Relaxed structures from a DFT study of N(CH3)3 adsorbed on Al/Sc-terminated Al3Sc(111)

They can include metastable forms and reference structures, such as a clean host or a free molecule. Learned potentials proposed many of the starting structures, and made any amorphous part.

A slab (Al48C3H9NSc16), relaxed in rev-vdW-DF2 with the first 32 atoms held:
77
Lattice="11.5808 0 0 -5.7904 10.0292 0 0 0 25" pbc="T T F"
Sc 0 0 6
Al 2.895 0 6
Sc 5.79 0 6
Al 8.686 0 6
Al -1.448 2.507 6
Al 1.448 2.507 6
Al 4.343 2.507 6
Al 7.238 2.507 6
Sc -2.895 5.015 6
Al 0 5.015 6
Sc 2.895 5.015 6
Al 5.79 5.015 6
Al -4.343 7.522 6
Al -1.448 7.522 6
Al 1.448 7.522 6
Al 4.343 7.522 6
Al 1.448 0.836 8.364
Al 4.343 0.836 8.364
Al 7.238 0.836 8.364
Al 10.133 0.836 8.364
Sc 0 3.343 8.364
Al 2.895 3.343 8.364
Sc 5.79 3.343 8.364
Al 8.686 3.343 8.364
Al -1.448 5.85 8.364
Al 1.448 5.85 8.364
Al 4.343 5.85 8.364
Al 7.238 5.85 8.364
Sc -2.895 8.358 8.364
Al 0 8.358 8.364
Sc 2.895 8.358 8.364
Al 5.79 8.358 8.364
Sc 2.897 1.678 10.705
Sc 8.677 1.675 10.706
Sc -0.005 6.689 10.715
Sc 5.788 6.681 10.705
Al 0 1.677 10.809
Al 5.788 1.708 10.767
Al -1.425 4.168 10.76
Al 1.408 4.159 10.773
Al 4.366 4.165 10.761
Al 7.206 4.163 10.766
Al -2.899 6.73 10.774
Al 2.891 6.723 10.766
Al -4.348 9.195 10.804
Al -1.48 9.178 10.766
Al 1.475 9.176 10.768
Al 4.336 9.193 10.809
Sc 5.789 0.001 13.054
Sc 2.895 5.013 13.051
Sc 8.683 5.016 13.054
Al 1.444 2.545 13.203
Al 4.359 2.526 13.246
Al -1.437 2.563 13.155
Al -0.005 4.999 13.249
Al 5.782 4.991 13.245
Al -4.309 7.518 13.191
Al 1.459 7.533 13.248
Al 4.302 7.502 13.171
Al -2.869 9.997 13.158
Al 2.859 9.996 13.189
Sc 11.578 0.001 13.349
Al 7.226 2.514 13.263
Al -1.457 7.528 13.264
N 11.573 0.004 15.853
H 1.843 1.027 16.029
H 9.762 1.099 16.017
H -0.334 2.093 16.028
H 5.741 7.92 16.036
H 4.137 8.706 16.037
H -3.826 9.274 16.038
C 1.37 0.101 16.385
C 10.799 1.153 16.377
C 5.175 8.793 16.387
H 1.353 0.105 17.493
H 10.799 1.139 17.485
H 5.184 8.81 17.495

A slab (Al48C3H9NSc16), relaxed in rev-vdW-DF2 with the first 32 atoms held:
77
Lattice="11.5808 0 0 -5.7904 10.0292 0 0 0 25" pbc="T T F"
Sc 0 0 6
Al 2.895 0 6
Sc 5.79 0 6
Al 8.686 0 6
Al -1.448 2.507 6
Al 1.448 2.507 6
Al 4.343 2.507 6
Al 7.238 2.507 6
Sc -2.895 5.015 6
Al 0 5.015 6
Sc 2.895 5.015 6
Al 5.79 5.015 6
Al -4.343 7.522 6
Al -1.448 7.522 6
Al 1.448 7.522 6
Al 4.343 7.522 6
Al 1.448 0.836 8.364
Al 4.343 0.836 8.364
Al 7.238 0.836 8.364
Al 10.133 0.836 8.364
Sc 0 3.343 8.364
Al 2.895 3.343 8.364
Sc 5.79 3.343 8.364
Al 8.686 3.343 8.364
Al -1.448 5.85 8.364
Al 1.448 5.85 8.364
Al 4.343 5.85 8.364
Al 7.238 5.85 8.364
Sc -2.895 8.358 8.364
Al 0 8.358 8.364
Sc 2.895 8.358 8.364
Al 5.79 8.358 8.364
Sc 2.897 1.678 10.704
Sc 8.677 1.676 10.705
Sc -0.005 6.689 10.715
Sc 5.788 6.681 10.704
Al -0.001 1.677 10.81
Al 5.788 1.708 10.766
Al -1.426 4.168 10.76
Al 1.408 4.16 10.774
Al 4.366 4.165 10.76
Al 7.205 4.163 10.766
Al -2.899 6.73 10.774
Al 2.891 6.723 10.766
Al -4.348 9.195 10.805
Al -1.481 9.178 10.766
Al 1.475 9.177 10.768
Al 4.336 9.193 10.81
Sc 5.788 0.001 13.054
Sc 2.895 5.013 13.051
Sc 8.683 5.017 13.054
Al 1.446 2.543 13.205
Al 4.359 2.527 13.245
Al -1.439 2.562 13.156
Al -0.006 4.998 13.249
Al 5.781 4.991 13.244
Al -4.312 7.518 13.192
Al 1.46 7.534 13.249
Al 4.303 7.502 13.171
Al -2.869 9.998 13.158
Al 2.858 9.999 13.19
Al 7.225 2.514 13.262
Al -1.458 7.529 13.263
Sc 11.577 0.002 13.352
N 11.571 0.002 15.855
H 1.926 0.853 16.034
H 9.867 1.255 16.027
H -0.146 2.112 16.03
H 5.549 7.93 16.039
H 4.022 8.857 16.035
H -3.903 9.097 16.033
C -0.674 1.216 16.382
C 5.062 8.851 16.388
C -4.418 10.001 16.386
H -0.671 1.203 17.49
H 5.071 8.868 17.497
H -4.433 10.001 17.494

A slab (Al48C3H9NSc16), relaxed in rev-vdW-DF2 with the first 32 atoms held:
77
Lattice="11.5808 0 0 -5.7904 10.0292 0 0 0 25" pbc="T T F"
Sc 0 0 6
Al 2.895 0 6
Sc 5.79 0 6
Al 8.686 0 6
Al -1.448 2.507 6
Al 1.448 2.507 6
Al 4.343 2.507 6
Al 7.238 2.507 6
Sc -2.895 5.015 6
Al 0 5.015 6
Sc 2.895 5.015 6
Al 5.79 5.015 6
Al -4.343 7.522 6
Al -1.448 7.522 6
Al 1.448 7.522 6
Al 4.343 7.522 6
Al 1.448 0.836 8.364
Al 4.343 0.836 8.364
Al 7.238 0.836 8.364
Al 10.133 0.836 8.364
Sc 0 3.343 8.364
Al 2.895 3.343 8.364
Sc 5.79 3.343 8.364
Al 8.686 3.343 8.364
Al -1.448 5.85 8.364
Al 1.448 5.85 8.364
Al 4.343 5.85 8.364
Al 7.238 5.85 8.364
Sc -2.895 8.358 8.364
Al 0 8.358 8.364
Sc 2.895 8.358 8.364
Al 5.79 8.358 8.364
Sc 2.891 1.667 10.706
Sc 8.681 1.675 10.714
Sc -0.008 6.692 10.707
Sc 5.793 6.691 10.706
Al -0.004 1.716 10.773
Al 5.788 1.708 10.766
Al -1.427 4.165 10.76
Al 1.442 4.176 10.808
Al 4.338 4.183 10.803
Al 7.198 4.16 10.774
Al -2.898 6.722 10.766
Al 2.892 6.692 10.809
Al -4.32 9.18 10.761
Al -1.48 9.178 10.767
Al 1.476 9.179 10.768
Al 4.308 9.179 10.766
Sc 0.001 0.001 13.051
Sc 5.788 0.001 13.054
Sc 8.682 5.016 13.054
Al -1.437 2.52 13.249
Al 1.412 2.492 13.203
Al 4.385 2.501 13.158
Al -0.044 4.977 13.156
Al 5.81 4.987 13.191
Al -4.327 7.541 13.246
Al 1.458 7.571 13.189
Al 4.338 7.568 13.171
Al -2.904 10.006 13.247
Al 2.891 10.014 13.249
Al 7.228 2.512 13.264
Sc 2.892 5.016 13.349
Al -1.459 7.529 13.263
N 2.889 5.02 15.854
H 2.878 2.905 16.028
H 4.501 3.653 16.037
H 0.9 4.306 16.031
H 1.061 6.085 16.02
H 4.725 6.069 16.034
H 3.266 7.099 16.039
C 3.464 3.763 16.384
C 1.511 5.149 16.379
C 3.687 6.147 16.387
H 3.452 3.775 17.493
H 1.523 5.155 17.487
H 3.679 6.129 17.495

A slab (Al48C3H9NSc16), relaxed in rev-vdW-DF2 with the first 32 atoms held:
77
Lattice="11.5808 0 0 -5.7904 10.0292 0 0 0 25" pbc="T T F"
Sc 0 0 6
Al 2.895 0 6
Sc 5.79 0 6
Al 8.686 0 6
Al -1.448 2.507 6
Al 1.448 2.507 6
Al 4.343 2.507 6
Al 7.238 2.507 6
Sc -2.895 5.015 6
Al 0 5.015 6
Sc 2.895 5.015 6
Al 5.79 5.015 6
Al -4.343 7.522 6
Al -1.448 7.522 6
Al 1.448 7.522 6
Al 4.343 7.522 6
Al 1.448 0.836 8.364
Al 4.343 0.836 8.364
Al 7.238 0.836 8.364
Al 10.133 0.836 8.364
Sc 0 3.343 8.364
Al 2.895 3.343 8.364
Sc 5.79 3.343 8.364
Al 8.686 3.343 8.364
Al -1.448 5.85 8.364
Al 1.448 5.85 8.364
Al 4.343 5.85 8.364
Al 7.238 5.85 8.364
Sc -2.895 8.358 8.364
Al 0 8.358 8.364
Sc 2.895 8.358 8.364
Al 5.79 8.358 8.364
Sc 2.897 1.678 10.705
Sc 8.677 1.675 10.706
Sc -0.005 6.689 10.715
Sc 5.788 6.681 10.705
Al -0.001 1.677 10.809
Al 5.787 1.708 10.766
Al -1.425 4.168 10.76
Al 1.408 4.16 10.773
Al 4.366 4.165 10.761
Al 7.205 4.163 10.766
Al -2.899 6.73 10.774
Al 2.891 6.723 10.766
Al -4.348 9.195 10.804
Al -1.481 9.178 10.766
Al 1.474 9.177 10.768
Al 4.336 9.193 10.809
Sc 5.789 0.001 13.054
Sc 2.895 5.013 13.051
Sc 8.683 5.017 13.054
Al 1.444 2.545 13.204
Al 4.359 2.527 13.246
Al -1.438 2.563 13.156
Al -0.006 4.999 13.249
Al 5.781 4.991 13.245
Al -4.31 7.518 13.191
Al 1.459 7.533 13.249
Al 4.302 7.502 13.171
Al -2.869 9.997 13.157
Al 2.858 9.997 13.19
Al 7.226 2.514 13.262
Al -1.457 7.528 13.263
Sc 11.578 0.001 13.35
N 11.574 0.002 15.855
H 1.864 0.988 16.03
H 9.785 1.131 16.024
H -0.293 2.097 16.03
H 5.701 7.918 16.037
H 4.113 8.736 16.039
H -3.839 9.233 16.035
C 1.374 0.071 16.385
C 10.824 1.165 16.381
C 5.152 8.803 16.389
H 1.358 0.073 17.493
H 10.827 1.152 17.489
H 5.162 8.819 17.497

A slab (Al48C3H9NSc16), relaxed in rev-vdW-DF2 with the first 32 atoms held:
77
Lattice="11.5808 0 0 -5.7904 10.0292 0 0 0 25" pbc="T T F"
Sc 0 0 6
Al 2.895 0 6
Sc 5.79 0 6
Al 8.686 0 6
Al -1.448 2.507 6
Al 1.448 2.507 6
Al 4.343 2.507 6
Al 7.238 2.507 6
Sc -2.895 5.015 6
Al 0 5.015 6
Sc 2.895 5.015 6
Al 5.79 5.015 6
Al -4.343 7.522 6
Al -1.448 7.522 6
Al 1.448 7.522 6
Al 4.343 7.522 6
Al 1.448 0.836 8.364
Al 4.343 0.836 8.364
Al 7.238 0.836 8.364
Al 10.133 0.836 8.364
Sc 0 3.343 8.364
Al 2.895 3.343 8.364
Sc 5.79 3.343 8.364
Al 8.686 3.343 8.364
Al -1.448 5.85 8.364
Al 1.448 5.85 8.364
Al 4.343 5.85 8.364
Al 7.238 5.85 8.364
Sc -2.895 8.358 8.364
Al 0 8.358 8.364
Sc 2.895 8.358 8.364
Al 5.79 8.358 8.364
Sc 2.893 1.673 10.725
Sc 8.682 1.673 10.724
Sc -0.002 6.688 10.726
Al 0 1.714 10.764
Al 5.787 1.707 10.773
Al -1.427 4.167 10.765
Al 1.412 4.158 10.763
Al 4.362 4.17 10.76
Al 7.205 4.167 10.765
Al -2.902 6.72 10.767
Al 2.887 6.72 10.757
Sc 5.769 6.698 10.766
Al -4.327 9.183 10.757
Al -1.48 9.177 10.774
Al 1.469 9.181 10.759
Al 4.311 9.187 10.755
Sc 0.008 0.001 13.033
Sc 2.894 5.006 13.028
Sc 0.01 10.022 13.05
Sc 8.686 5.011 13.056
Al -1.424 2.522 13.24
Al 4.362 2.512 13.247
Al -0.004 4.982 13.243
Al 5.771 4.954 13.212
Al 1.493 7.518 13.204
Al -4.293 7.557 13.194
Al -2.888 10.008 13.245
Al 2.915 9.992 13.192
Al 1.433 2.511 13.274
Al 7.229 2.507 13.263
Al -1.451 7.527 13.267
Al 4.335 7.521 13.637
H 6.294 8.868 15.816
H 4.758 9.806 15.822
N 4.526 7.703 15.907
H 6.235 6.462 16.025
H 2.649 8.662 16.084
H 4.676 5.616 16.218
C 5.28 8.931 16.242
H 2.604 6.888 16.253
C 5.231 6.532 16.466
C 3.176 7.792 16.5
H 5.358 9.054 17.338
H 5.319 6.622 17.565
H 3.247 7.896 17.599
